Relaxed surfaces of Zr3N2Sb2 (R-3m)

Miller indices refer to the conventional cell with roughly a = 3.3 Å, c = 36.7 Å. A slab's termination, or an adsorbate's site, needn't be the most stable one. Unless it was free, the lattice is the bulk crystal's, which may come from another functional.

A (0001) slab (2 N, 2 Sb and 3 Zr atoms), relaxed in r2SCAN:
7
Lattice="3.267 0 0 -1.6335 2.8293 0 0 0 25.0872" pbc="T T F"
Sb 0 0 7.509
Zr 0 1.886 9.932
N 1.634 0.943 11.23
Zr 0 0 12.544
N 0 1.886 13.857
Zr 1.634 0.943 15.156
Sb 0 0 17.579
